Relaxed point defects in GeInSe (R-3m)

Each is one defect in a periodic cell, named by the atoms that it adds and removes. Nearby atoms may have rearranged, and its site needn't be the most stable one. Unless it was free, the lattice is the bulk crystal's, which may come from another functional.

One interstitial In atom (Ge16In17Se16, charge +2, atomic moments summing to 0.7 μB), relaxed in r2SCAN+rVV10:
49
Lattice="2.008 -10.4337 0 -10.0398 -3.4779 0 0 -4.6372 -11.7154" pbc="T T T"
Ge -8.015 -13.923 -11.35
Ge -4.03 -13.901 -11.38
Ge 0.024 -13.902 -11.362
Ge -1.986 -10.432 -11.375
Ge -6.043 -17.389 -11.268
Ge -6.039 -10.456 -11.31
Ge -4.02 -6.951 -11.287
Ge 0.016 -6.966 -11.247
In -4.075 -13.978 -8.784
In 0.067 -13.973 -8.77
In -1.976 -10.405 -8.783
In -7.923 -13.89 -8.722
In -6.151 -10.423 -8.679
In -4.04 -7.101 -8.665
In -8.073 -6.986 -8.633
In -0.022 -7.007 -8.611
Se -4.01 -11.617 -7.559
Se 0.02 -11.622 -7.521
Se -4.015 -4.656 -7.524
Se -6.003 -15.092 -7.38
Se -6.06 -8.156 -7.363
Se -2.028 -8.192 -7.364
Se -0.036 -4.676 -7.363
Se -8.046 -11.657 -7.349
In -2.006 -12.752 -5.859
Se -5.985 -10.393 -4.358
Se -8.016 -6.89 -4.371
Se -3.994 -6.878 -4.356
Se 0.036 -6.913 -4.357
Se -8.051 -13.889 -4.34
Se -4.035 -13.881 -4.2
Se -2.007 -10.413 -4.196
Se -2.013 -3.452 -4.159
In -7.99 -11.561 -3.09
In -6.001 -8.063 -3.11
In -1.982 -7.969 -3.053
In -8.139 -4.657 -2.999
In 0.129 -4.647 -3.041
In -4.081 -11.531 -2.949
In 0.06 -11.525 -2.935
In -4.047 -4.665 -2.937
Ge -8.014 -11.591 -0.455
Ge -6.039 -8.104 -0.475
Ge -4.038 -11.602 -0.357
Ge -2.003 -8.12 -0.431
Ge -8.048 -4.624 -0.371
Ge 0.016 -4.614 -0.41
Ge -4.037 -4.638 -0.345
Ge -1.994 -1.169 -0.339

One interstitial In atom (Ge16In17Se16, charge -2, atomic moments summing to 0.6 μB), relaxed in r2SCAN+rVV10:
49
Lattice="2.008 -10.4337 0 -10.0398 -3.4779 0 0 -4.6372 -11.7154" pbc="T T T"
Ge -0.081 -13.884 -11.607
Ge -1.996 -10.422 -11.399
Ge -6.006 -10.424 -11.314
Ge -4.031 -6.945 -11.33
Ge 0.013 -6.93 -11.319
Ge -8.005 -13.87 -11.208
Ge -3.896 -13.88 -11.232
Ge -5.972 -17.348 -11.128
In -1.789 -13.565 -9.4
In 1.174 -13.405 -9.076
In -2.113 -10.675 -8.737
In -6.045 -10.524 -8.687
In -4.071 -6.999 -8.688
In -0.063 -7.02 -8.683
In -4.735 -14.135 -8.574
In -8.11 -14.005 -8.54
In -8.005 -7.039 -8.431
Se -2.069 -8.265 -7.521
Se -8.065 -11.632 -7.414
Se -4.409 -4.782 -7.387
Se -4.154 -11.712 -7.345
Se -5.973 -8.261 -7.342
Se -0.037 -4.849 -7.256
Se -0.131 -11.586 -7.237
Se -6.429 -15.345 -6.893
Se -4.052 -6.819 -4.483
Se 0.173 -6.812 -4.49
Se -1.999 -10.391 -4.39
Se -1.984 -3.457 -4.379
Se -4.031 -13.787 -4.296
Se -5.978 -10.343 -4.332
Se -8.026 -13.778 -4.235
Se -7.958 -6.833 -4.208
In -1.929 -7.945 -3.367
In -0.002 -11.566 -3.105
In -4.013 -4.569 -3.095
In 0.038 -4.581 -3.063
In -3.99 -11.467 -3.009
In -8.005 -11.434 -2.986
In -5.917 -8.049 -3.01
In -8.011 -4.494 -2.967
Ge -2.085 -7.994 -0.779
Ge -4.025 -4.61 -0.457
Ge -2.019 -1.187 -0.488
Ge -4.033 -11.541 -0.383
Ge -5.963 -8.121 -0.36
Ge 0.032 -4.612 -0.423
Ge -7.988 -11.545 -0.345
Ge -8.021 -4.565 -0.339

One interstitial Ge atom (Ge17In16Se16, charge +4), relaxed in r2SCAN+rVV10:
49
Lattice="2.008 -10.4337 0 -10.0398 -3.4779 0 0 -4.6372 -11.7154" pbc="T T T"
Ge -8.033 -13.93 -11.356
Ge -6.058 -17.374 -11.321
Ge 0.004 -13.937 -11.341
Ge -6.011 -10.47 -11.309
Ge -1.95 -10.486 -11.275
Ge -3.974 -6.944 -11.303
Ge -0.044 -6.996 -11.196
In -3.99 -13.931 -9.211
In -8.122 -13.883 -8.706
In 0.073 -13.875 -8.706
In -6.165 -10.522 -8.65
In -8.089 -7.145 -8.677
In -4.08 -7.133 -8.667
In -1.895 -10.483 -8.626
In -0.124 -7.017 -8.569
Se -5.908 -15.06 -7.696
Se -4.029 -11.799 -7.572
Se -4.153 -4.621 -7.604
Se -6.079 -8.22 -7.373
Se -8.112 -11.655 -7.341
Se 0.052 -11.654 -7.317
Se -2.111 -8.22 -7.309
Se -0.065 -4.682 -7.337
Ge -4.066 -14.014 -6.157
Se 0.112 -6.868 -4.401
Se -8.062 -6.828 -4.354
Se -7.988 -13.876 -4.295
Se -5.984 -10.372 -4.328
Se -1.975 -10.417 -4.345
Se -3.976 -6.886 -4.321
Se -2.009 -3.459 -4.3
Se -3.984 -13.939 -3.646
In -1.879 -8.049 -3.19
In -7.992 -11.543 -3.067
In -6.053 -8.001 -3.148
In 0.039 -4.605 -3.061
In 0.013 -11.57 -3.047
In -3.986 -11.35 -2.985
In -3.756 -4.737 -2.85
In -8.248 -4.706 -2.835
Ge -1.911 -8.089 -0.552
Ge -6.091 -8.098 -0.512
Ge -4.009 -11.661 -0.381
Ge -8.054 -11.595 -0.431
Ge -0.004 -4.627 -0.402
Ge -1.978 -1.17 -0.41
Ge -8.076 -4.667 -0.224
Ge -3.976 -4.663 -0.234
Ge -3.989 -9.243 -0.019

One interstitial Ge atom (Ge17In16Se16, charge -2), loosely relaxed in r2SCAN+rVV10:
49
Lattice="2.008 -10.4337 0 -10.0398 -3.4779 0 0 -4.6372 -11.7154" pbc="T T T"
Ge -4.016 -13.898 -11.39
Ge -2.012 -10.479 -11.392
Ge -3.948 -6.907 -11.413
Ge -7.997 -13.91 -11.315
Ge -0.04 -13.849 -11.255
Ge -6.001 -10.422 -11.349
Ge 0.007 -6.87 -11.317
Ge -5.938 -17.369 -11.222
In -4.023 -14.056 -8.779
In -1.997 -10.679 -8.783
In -3.798 -6.911 -8.798
In -7.976 -13.969 -8.672
In -5.932 -10.378 -8.72
In -0.031 -6.898 -8.667
In 0.656 -13.893 -8.647
In -8.371 -7.181 -8.612
Se -3.891 -4.554 -7.685
Se -1.951 -8.373 -7.59
Se -5.784 -8.029 -7.627
Se -4.027 -11.735 -7.493
Se -7.968 -11.539 -7.464
Se -5.987 -15.161 -7.442
Se 0.041 -11.583 -7.39
Se -0.936 -5.316 -6.684
Ge -8.523 -8.828 -6.391
Se -1.973 -10.417 -4.453
Se -4.062 -6.851 -4.523
Se -4.011 -13.879 -4.363
Se -7.966 -13.809 -4.363
Se -6.023 -10.396 -4.353
Se -8.109 -6.934 -4.352
Se -2.003 -3.389 -4.246
Se 0.022 -6.998 -4.075
In -3.968 -11.538 -3.111
In 0.05 -11.449 -3.079
In -5.983 -8.059 -3.136
In -2.19 -8.141 -3.135
In -4.025 -4.623 -3.088
In -8.017 -4.564 -3.05
In -0.032 -4.597 -2.95
In -7.955 -11.58 -2.926
Ge -2.028 -8.129 -0.552
Ge -3.999 -11.57 -0.482
Ge -6.022 -8.087 -0.487
Ge -4.002 -4.611 -0.462
Ge -1.977 -1.052 -0.477
Ge -8.008 -4.584 -0.418
Ge -7.996 -11.621 -0.336
Ge 0.009 -4.599 -0.333

One interstitial Ge atom (Ge17In16Se16, charge -4), loosely relaxed in r2SCAN+rVV10:
49
Lattice="2.008 -10.4337 0 -10.0398 -3.4779 0 0 -4.6372 -11.7154" pbc="T T T"
Ge -5.988 -10.437 -11.499
Ge -4.04 -6.987 -11.474
Ge -6.155 -17.353 -11.369
Ge -4.068 -13.909 -11.38
Ge 0.005 -13.929 -11.401
Ge -2.09 -10.404 -11.362
Ge -0.106 -6.947 -11.397
Ge -8.011 -12.644 -10.687
Ge 1.102 -11.232 -9.702
In -6.139 -10.681 -8.87
In -4.014 -7.158 -8.858
In -1.587 -10.588 -8.774
In -4 -13.993 -8.745
In 0.08 -13.809 -8.739
In -8.028 -6.964 -8.741
In 0.056 -7.046 -8.746
Se -4.024 -11.627 -7.663
Se -3.951 -4.848 -7.667
Se -6.012 -8.313 -7.627
Se -1.974 -8.236 -7.54
Se 0.021 -4.682 -7.486
Se -5.631 -15.324 -7.19
In -8.178 -14.205 -7.248
Se -8.045 -11.393 -7.181
Se -0.745 -12.168 -6.823
Se -4.033 -6.963 -4.456
Se -8.073 -13.902 -4.423
Se -4.063 -13.832 -4.435
Se -1.936 -3.533 -4.425
Se -6.105 -10.449 -4.312
Se -2.094 -10.349 -4.333
Se -0.007 -6.951 -4.315
Se -8.06 -6.946 -4.317
In -0.08 -11.635 -3.167
In -4.036 -4.615 -3.236
In -4.076 -11.56 -3.052
In -6.014 -8.109 -3.108
In -8.035 -4.598 -3.081
In -2.039 -8.038 -3.025
In -0.024 -4.659 -3
In -8.092 -11.615 -2.835
Ge -4.02 -4.6 -0.631
Ge -6.089 -8.153 -0.51
Ge -2.093 -1.127 -0.55
Ge -4.094 -11.612 -0.431
Ge -2.047 -8.101 -0.413
Ge -0.003 -4.661 -0.411
Ge -8.09 -4.623 -0.437
Ge -8.13 -11.255 -0.169

One interstitial Ge atom (Ge17In16Se16, charge +1, atomic moments summing to 0.5 μB), relaxed in r2SCAN+rVV10:
49
Lattice="2.008 -10.4337 0 -10.0398 -3.4779 0 0 -4.6372 -11.7154" pbc="T T T"
Ge -4.027 -13.913 -11.35
Ge -6.031 -17.395 -11.29
Ge -8.008 -13.917 -11.325
Ge 0.01 -13.9 -11.34
Ge -6.025 -10.447 -11.321
Ge -1.998 -10.44 -11.342
Ge -4.005 -6.952 -11.286
Ge 0.009 -6.967 -11.26
In -4.074 -13.975 -8.739
In 0.033 -13.956 -8.726
In -7.976 -13.906 -8.698
In -6.108 -10.435 -8.687
In -2.009 -10.419 -8.732
In -8.053 -6.999 -8.657
In -4.038 -7.043 -8.652
In -0.022 -7.017 -8.628
Se -4.016 -11.643 -7.454
Se -6.02 -15.119 -7.384
Se -8.023 -11.645 -7.367
Se -0.012 -11.628 -7.449
Se -6.042 -8.17 -7.378
Se -2.027 -8.176 -7.356
Se -0.021 -4.681 -7.39
Se -4.025 -4.627 -7.438
Ge -2.002 -12.753 -5.86
Se -8.039 -6.901 -4.353
Se -3.995 -6.893 -4.365
Se -8.035 -13.863 -4.336
Se -4.005 -13.877 -4.273
Se -6.001 -10.389 -4.33
Se -1.996 -10.442 -4.283
Se 0.019 -6.899 -4.342
Se -2.007 -3.426 -4.264
In -8.009 -11.549 -3.063
In -6 -8.052 -3.093
In -1.985 -8.027 -3.068
In -4.046 -11.549 -2.996
In 0.059 -11.527 -2.98
In -8.086 -4.64 -3.022
In -4.016 -4.65 -2.989
In 0.087 -4.635 -3.032
Ge -6.032 -8.102 -0.46
Ge -8.025 -11.586 -0.43
Ge -4.027 -11.604 -0.382
Ge -2.019 -8.118 -0.434
Ge -8.054 -4.631 -0.394
Ge -4.025 -4.63 -0.379
Ge 0.002 -4.622 -0.398
Ge -1.997 -1.157 -0.368

One interstitial Ge atom (Ge17In16Se16, charge +3, atomic moments summing to 0.7 μB), relaxed in r2SCAN+rVV10:
49
Lattice="2.008 -10.4337 0 -10.0398 -3.4779 0 0 -4.6372 -11.7154" pbc="T T T"
Ge -3.996 -13.87 -11.643
Ge -8.036 -13.921 -11.368
Ge -6.053 -17.381 -11.333
Ge 0.004 -13.928 -11.347
Ge -6.019 -10.464 -11.314
Ge -1.939 -10.478 -11.261
Ge -3.986 -6.946 -11.309
Ge -0.04 -6.998 -11.205
In -4.006 -13.917 -9.114
In -8.127 -13.901 -8.728
In 0.055 -13.897 -8.71
In -6.15 -10.519 -8.67
In -8.074 -7.133 -8.702
In -4.067 -7.113 -8.675
In -1.891 -10.491 -8.626
In -0.102 -7.031 -8.579
Se -5.958 -15.088 -7.669
Se -4.126 -4.638 -7.571
Se -4.025 -11.742 -7.529
Se -8.093 -11.67 -7.353
Se -6.07 -8.216 -7.386
Se -0.05 -4.689 -7.367
Se 0.055 -11.67 -7.318
Se -2.096 -8.216 -7.321
Ge -4.087 -14.007 -6.073
Se -5.987 -10.379 -4.352
Se -1.976 -10.41 -4.352
Se 0.092 -6.876 -4.403
Se -8.048 -6.846 -4.391
Se -7.998 -13.878 -4.323
Se -3.977 -6.888 -4.342
Se -2.01 -3.448 -4.326
Se -5.987 -3.506 -3.544
In -1.897 -8.051 -3.171
In -6.044 -8.012 -3.151
In 0.011 -11.568 -3.051
In -7.993 -11.547 -3.082
In 0.038 -4.598 -3.087
In -3.991 -11.331 -2.977
In -3.73 -4.751 -2.853
In -8.268 -4.733 -2.862
Ge -6.079 -8.094 -0.519
Ge -1.933 -8.084 -0.532
Ge -8.049 -11.591 -0.447
Ge -4.014 -11.629 -0.386
Ge -0.004 -4.623 -0.429
Ge -1.983 -1.168 -0.41
Ge -8.084 -4.668 -0.265
Ge -3.968 -4.668 -0.249

One interstitial Ge atom (Ge17In16Se16, charge -3, atomic moments summing to 0.6 μB), loosely relaxed in r2SCAN+rVV10:
49
Lattice="2.008 -10.4337 0 -10.0398 -3.4779 0 0 -4.6372 -11.7154" pbc="T T T"
Ge -5.981 -10.459 -11.498
Ge -0.044 -13.977 -11.367
Ge -4.077 -13.91 -11.375
Ge -2.077 -10.392 -11.388
Ge -4.062 -6.996 -11.449
Ge -0.112 -6.944 -11.402
Ge -6.109 -17.393 -11.32
Ge -8.022 -12.645 -10.737
Ge 1.063 -11.294 -9.858
In -6.108 -10.671 -8.86
In -1.656 -10.575 -8.803
In -4.012 -7.129 -8.824
In 0.049 -7.066 -8.757
In -4.017 -13.993 -8.741
In 0.074 -13.834 -8.71
In -8.031 -6.989 -8.695
Se -3.991 -11.637 -7.631
Se -6.004 -8.315 -7.588
Se -3.974 -4.808 -7.609
Se -1.977 -8.235 -7.532
Se 0.017 -4.716 -7.461
In -8.14 -14.24 -7.377
Se -5.664 -15.316 -7.161
Se -8.047 -11.5 -7.215
Se -0.573 -12.012 -6.84
Se -4.018 -6.935 -4.461
Se -8.066 -13.848 -4.36
Se -4.062 -13.826 -4.422
Se -1.955 -3.498 -4.43
Se -6.099 -10.432 -4.326
Se -2.104 -10.348 -4.308
Se -8.058 -6.927 -4.324
Se -0.019 -6.945 -4.312
In -0.074 -11.611 -3.153
In -4.036 -4.597 -3.227
In -5.999 -8.083 -3.129
In -8.035 -4.59 -3.073
In -4.085 -11.561 -3.044
In -2.055 -8.034 -3.017
In -0.032 -4.63 -3.037
In -8.085 -11.514 -2.858
Ge -4.031 -4.601 -0.622
Ge -6.086 -8.167 -0.532
Ge -0.01 -4.643 -0.451
Ge -2.117 -1.155 -0.535
Ge -4.096 -11.609 -0.424
Ge -2.055 -8.1 -0.404
Ge -8.081 -4.643 -0.431
Ge -8.122 -11.419 -0.162

One interstitial Se atom (Ge16In16Se17, charge +2), loosely relaxed in r2SCAN+rVV10:
49
Lattice="2.008 -10.4337 0 -10.0398 -3.4779 0 0 -4.6372 -11.7154" pbc="T T T"
Ge 0.003 -6.954 -11.364
Ge -6.022 -17.417 -11.332
Ge -8.131 -13.899 -11.295
Ge -4.264 -13.926 -11.261
Ge -6.079 -10.416 -11.316
Ge -2.087 -10.284 -11.275
Ge -4.057 -6.881 -11.324
Se -1.098 -13.832 -10.051
In -8.082 -13.965 -8.668
In -6.069 -10.454 -8.698
In -2.079 -10.443 -8.651
In -8.059 -6.965 -8.71
In -0.103 -7.007 -8.738
In -4.019 -6.932 -8.692
In -4.108 -13.965 -8.61
Se -8.092 -11.607 -7.485
Se -6.036 -8.132 -7.475
Se -6.123 -15.141 -7.373
Se -4.063 -11.629 -7.415
Se -2.064 -8.108 -7.396
In -0.094 -13.883 -7.3
Se 0.103 -4.762 -7.346
Se -0.063 -11.328 -7.172
Se -4.292 -4.823 -7.104
Se -5.939 -10.359 -4.46
Se -7.964 -13.883 -4.409
Se -7.99 -6.934 -4.374
Se -1.983 -3.572 -4.397
Se -4.001 -13.868 -4.327
Se -2.011 -10.397 -4.315
Se 0.013 -6.984 -4.287
Se -3.882 -6.997 -4.092
In 0.055 -11.628 -3.295
In -7.892 -11.548 -3.213
In -4.033 -11.556 -3.069
In -6.031 -8.129 -3.06
In -8.01 -4.628 -3.095
In 0.094 -4.647 -3.088
In -4.044 -4.603 -3.025
In -1.842 -8.208 -2.904
Ge -2.022 -1.383 -0.698
Ge -7.873 -11.474 -0.59
Ge -8.058 -4.629 -0.479
Ge -0.061 -4.622 -0.46
Ge -4.068 -11.554 -0.448
Ge -6.181 -8.074 -0.444
Ge -4.114 -4.56 -0.412
Ge 0.252 -9.449 -0.246
Ge -2.247 -8.009 -0.194

One interstitial Se atom (Ge16In16Se17, charge +4), loosely relaxed in r2SCAN+rVV10:
49
Lattice="2.008 -10.4337 0 -10.0398 -3.4779 0 0 -4.6372 -11.7154" pbc="T T T"
Ge 0.014 -6.947 -11.471
Ge -0.01 -13.929 -11.418
Ge -6.02 -17.367 -11.341
Ge -4.025 -13.909 -11.336
Ge -6.031 -10.416 -11.309
Ge -4.025 -6.937 -11.319
Se -0.009 -10.366 -9.895
In -0.044 -7.327 -8.883
In 0.021 -14.219 -8.82
In -3.932 -13.943 -8.731
In -6.001 -10.435 -8.702
In -8.122 -7.097 -8.734
In -4.137 -6.995 -8.705
Se 0.006 -11.654 -7.665
Se -0.02 -4.864 -7.543
Se -6.066 -8.163 -7.418
Se -3.988 -4.677 -7.424
Se -5.745 -15.307 -7.337
Se -8.066 -11.416 -7.316
Se -2.074 -7.951 -7.321
Se -4.314 -11.815 -7.218
In -7.789 -13.898 -6.909
In -2.221 -10.433 -6.871
Se -0.004 -7.025 -4.507
Se -7.9 -6.94 -4.462
Se -2.065 -3.412 -4.548
Se -5.998 -10.388 -4.366
Se -3.959 -13.898 -4.34
Se -4.051 -6.928 -4.335
Se -7.986 -13.949 -4.238
Se -2.021 -10.445 -4.223
In 0.021 -4.608 -3.553
In 0.011 -11.716 -3.055
In -8.03 -11.489 -3.149
In -2.008 -8.002 -3.129
In -7.874 -4.719 -3.068
In -3.966 -4.622 -3.072
In -4.126 -11.644 -3.029
In -6.013 -8.124 -3.021
Ge -0.022 -4.503 -0.879
Ge -8.043 -11.676 -0.534
Ge -2.02 -8.179 -0.515
Ge -8.013 -4.595 -0.455
Ge -2.037 -1.172 -0.452
Ge -4.024 -11.578 -0.424
Ge -6.046 -8.09 -0.36
Ge -4.024 -4.608 -0.388
Ge -8.16 -9.303 -0.022
Ge -1.897 -5.807 -0.002

One interstitial Se atom (Ge16In16Se17, charge -2), loosely relaxed in r2SCAN+rVV10:
49
Lattice="2.008 -10.4337 0 -10.0398 -3.4779 0 0 -4.6372 -11.7154" pbc="T T T"
Ge -5.92 -17.322 -11.364
Ge -1.98 -10.49 -11.373
Ge 0.093 -13.911 -11.265
Ge -3.951 -6.989 -11.287
Ge 0.054 -6.949 -11.346
Ge -8.054 -13.952 -11.218
Ge -5.975 -10.369 -11.239
Se -2.98 -14.47 -9.531
In -5.21 -13.329 -8.855
In -2.117 -10.654 -8.741
In -0.016 -6.992 -8.725
In -7.947 -6.81 -8.72
In -0.089 -14.056 -8.601
In -8.174 -14.015 -8.566
In -6.064 -10.289 -8.589
In -3.979 -6.849 -8.62
Se -1.959 -8.295 -7.574
Se 0.154 -4.668 -7.558
Se -0.144 -11.722 -7.375
Se -8.081 -11.597 -7.417
Se -6.018 -7.975 -7.378
Se -4.101 -11.412 -7.229
Se -6.284 -15.212 -7.128
Se -3.465 -5.006 -6.908
Se -3.96 -13.958 -4.451
Se 0.131 -6.84 -4.461
Se -1.912 -10.4 -4.402
Se -8.002 -13.833 -4.288
Se -5.981 -10.328 -4.297
Se -7.955 -6.899 -4.31
Se -1.94 -3.399 -4.29
Se -4.023 -7.001 -4.217
In -3.95 -11.626 -3.249
In -1.848 -8.045 -3.227
In -7.982 -11.494 -3.066
In -7.969 -4.578 -3.066
In -3.965 -4.627 -3.094
In 0.075 -4.587 -3.062
In 0.038 -11.526 -3.013
In -6.063 -8.078 -2.782
Ge -3.9 -11.713 -0.654
Ge -1.786 -8.086 -0.645
Ge -3.971 -4.642 -0.459
Ge -7.978 -11.583 -0.443
Ge -7.981 -4.597 -0.428
Ge 0.03 -4.638 -0.43
Ge -1.973 -1.145 -0.404
Ge -5.968 -8.136 -0.069
Ge -3.771 -9.358 -0.021

One interstitial Se atom (Ge16In16Se17, charge -4), loosely relaxed in r2SCAN+rVV10:
49
Lattice="2.008 -10.4337 0 -10.0398 -3.4779 0 0 -4.6372 -11.7154" pbc="T T T"
Ge -3.939 -6.942 -11.535
Ge -0.103 -6.917 -11.526
Ge -6.055 -17.374 -11.351
Ge -4.044 -13.867 -11.43
Ge -5.999 -10.46 -11.423
Ge 0.019 -14.178 -11.223
Ge -2.111 -10.39 -11.183
Ge -7.82 -13.858 -11.098
Se 0.017 -11.711 -9.701
In -3.938 -7 -8.891
In -0.055 -6.875 -8.868
In -4.102 -13.999 -8.788
In -5.982 -10.535 -8.803
In -8.05 -6.996 -8.725
In -1.956 -10.518 -8.39
In -8.146 -13.94 -8.278
In -0.088 -13.905 -8.267
Se -5.943 -8.183 -7.599
Se -8.069 -11.413 -7.458
Se -4.084 -11.744 -7.365
Se -1.959 -8.054 -7.421
Se -4.221 -4.833 -7.4
Se -5.988 -15.192 -7.321
Se 0.092 -4.7 -7.33
Se -0.055 -11.6 -6.512
Se -6.074 -10.353 -4.454
Se -3.95 -6.863 -4.505
Se -3.999 -13.769 -4.431
Se -7.863 -13.734 -4.308
Se -2.204 -10.247 -4.274
Se -8.064 -6.885 -4.316
Se -1.934 -3.777 -4.317
Se 0.049 -6.987 -4.223
In 0.004 -11.639 -3.61
In -5.917 -8.035 -3.232
In -7.936 -4.557 -3.054
In -4.098 -4.627 -3.125
In -4.138 -11.497 -3.043
In -7.923 -11.515 -2.9
In -2.059 -7.983 -2.931
In 0.092 -4.7 -2.879
Ge -2.063 -1.139 -0.903
Ge -6.043 -8.077 -0.626
Ge -4.049 -4.637 -0.534
Ge -4.045 -11.586 -0.423
Ge -8.038 -4.623 -0.427
Ge -8.123 -11.539 -0.287
Ge -1.949 -8.108 -0.312
Ge 0.048 -4.696 -0.244

One interstitial Se atom (Ge16In16Se17, charge +1, atomic moments summing to 0.7 μB), loosely relaxed in r2SCAN+rVV10:
49
Lattice="2.008 -10.4337 0 -10.0398 -3.4779 0 0 -4.6372 -11.7154" pbc="T T T"
Ge -0.011 -6.943 -11.356
Ge -6.021 -17.412 -11.316
Ge -8.072 -13.904 -11.299
Ge -4.106 -13.92 -11.318
Ge -6.04 -10.437 -11.332
Ge -2.026 -10.421 -11.343
Ge -4.024 -6.914 -11.325
Se -1.065 -13.99 -9.742
In -8.055 -13.967 -8.666
In -4.017 -13.964 -8.665
In -6.034 -10.467 -8.712
In -2.016 -10.539 -8.711
In -8.042 -6.973 -8.689
In -0.068 -6.989 -8.725
In -4 -6.917 -8.682
Se -8.055 -11.61 -7.485
Se -6.015 -8.155 -7.477
Se -2.036 -8.162 -7.46
Se -6.067 -15.122 -7.403
Se -4.03 -11.642 -7.433
In -0.027 -13.909 -7.306
Se 0.175 -4.791 -7.262
Se -0.021 -11.326 -7.147
Se -4.306 -4.849 -7.03
Se -8.005 -13.856 -4.374
Se -6.018 -10.37 -4.401
Se -2.063 -10.404 -4.376
Se -8.051 -6.894 -4.362
Se -2.016 -3.518 -4.351
Se -4.045 -13.845 -4.32
Se -4.077 -6.896 -4.324
Se 0.001 -6.942 -4.321
In -0.002 -11.56 -3.226
In -2.056 -8.082 -3.169
In -7.979 -11.548 -3.115
In -4.058 -11.534 -3.058
In -6.082 -8.093 -3.075
In -8.046 -4.599 -3.063
In 0.052 -4.627 -3.064
In -4.087 -4.594 -3.032
Ge -2.019 -1.275 -0.626
Ge -7.951 -11.533 -0.487
Ge -2.126 -8.08 -0.502
Ge -4.043 -11.582 -0.437
Ge -6.09 -8.103 -0.448
Ge -8.044 -4.637 -0.446
Ge -4.048 -4.605 -0.407
Ge -0.025 -4.625 -0.435
Ge 0.047 -9.328 -0.128

One interstitial Se atom (Ge16In16Se17, charge +3, atomic moments summing to 0.7 μB), loosely relaxed in r2SCAN+rVV10:
49
Lattice="2.008 -10.4337 0 -10.0398 -3.4779 0 0 -4.6372 -11.7154" pbc="T T T"
Ge -8.267 -13.899 -11.692
Ge -1.807 -10.392 -11.696
Ge 0.015 -6.949 -11.538
Ge -6.033 -17.329 -11.359
Ge -0.026 -13.913 -11.4
Ge -4.031 -13.864 -11.342
Ge -6.032 -10.416 -11.294
Ge -4.023 -6.927 -11.337
Se -0.041 -10.376 -9.873
In -0.042 -7.467 -8.974
In 0.04 -14.141 -8.793
In -8.124 -7.104 -8.751
In -3.926 -13.947 -8.734
In -5.997 -10.46 -8.686
In -4.112 -7 -8.725
Se -0.005 -4.938 -7.621
Se -5.755 -15.299 -7.36
Se -6.056 -8.164 -7.448
Se -2.059 -7.998 -7.354
Se -3.979 -4.696 -7.44
Se -8.08 -11.441 -7.333
Se -4.269 -11.81 -7.221
Se 0.058 -11.943 -7.146
In -7.852 -13.939 -6.971
In -2.101 -10.498 -6.943
Se -0.005 -7.024 -4.542
Se -7.859 -6.899 -4.516
Se -2.133 -3.443 -4.485
Se -6.024 -10.381 -4.355
Se -3.933 -13.878 -4.314
Se -4.073 -6.928 -4.306
Se -7.976 -13.926 -4.243
Se -2.036 -10.398 -4.242
In 0.045 -4.575 -3.659
In -0.004 -11.674 -3.086
In -8.057 -11.481 -3.136
In -1.999 -7.971 -3.124
In -7.875 -4.696 -3.078
In -4.116 -11.606 -3.033
In -6.044 -8.123 -2.995
In -3.989 -4.65 -2.992
Ge -0.017 -4.461 -1.036
Ge -8.075 -11.632 -0.523
Ge -2.014 -8.126 -0.514
Ge -8.004 -4.57 -0.46
Ge -2.039 -1.145 -0.475
Ge -4.022 -11.541 -0.425
Ge -6.104 -8.097 -0.334
Ge -3.998 -4.622 -0.335

One interstitial Se atom (Ge16In16Se17, charge -1, atomic moments summing to 0.6 μB), loosely relaxed in r2SCAN+rVV10:
49
Lattice="2.008 -10.4337 0 -10.0398 -3.4779 0 0 -4.6372 -11.7154" pbc="T T T"
Ge -5.939 -17.329 -11.374
Ge -1.986 -10.484 -11.371
Ge -5.97 -10.392 -11.273
Ge -3.97 -6.97 -11.279
Ge 0.036 -6.944 -11.326
Ge -8.018 -13.942 -11.239
Ge 0.06 -13.913 -11.248
Se -3.02 -14.464 -9.577
In -2.088 -10.612 -8.744
In -0.012 -6.976 -8.705
In -7.95 -6.841 -8.74
In -8.189 -13.989 -8.602
In -0.051 -14.04 -8.583
In -6.071 -10.284 -8.635
In -3.969 -6.868 -8.61
In -5.038 -13.388 -8.544
Se -1.952 -8.273 -7.534
Se 0.155 -4.658 -7.516
Se -0.127 -11.693 -7.375
Se -8.049 -11.601 -7.433
Se -6.023 -7.992 -7.385
Se -4.095 -11.344 -7.2
Se -6.313 -15.211 -7.147
Se -3.543 -4.945 -6.957
Se 0.135 -6.849 -4.457
Se -3.964 -13.98 -4.45
Se -1.907 -10.42 -4.404
Se -7.991 -13.847 -4.268
Se -5.986 -10.364 -4.297
Se -3.986 -6.991 -4.26
Se -7.962 -6.916 -4.277
Se -1.923 -3.425 -4.279
In -3.935 -11.652 -3.246
In -1.833 -8.068 -3.224
In -3.96 -4.627 -3.092
In -8 -11.51 -3.046
In 0.043 -11.547 -3.013
In -7.961 -4.584 -3.041
In 0.075 -4.617 -3.032
In -6.002 -8.092 -2.927
Ge -3.924 -11.696 -0.653
Ge -1.824 -8.087 -0.636
Ge -3.975 -4.625 -0.456
Ge -8.004 -11.587 -0.424
Ge -7.991 -4.607 -0.408
Ge 0.034 -4.638 -0.397
Ge -1.987 -1.141 -0.401
Ge -6.01 -8.105 -0.294
Ge -3.85 -9.324 -0.052
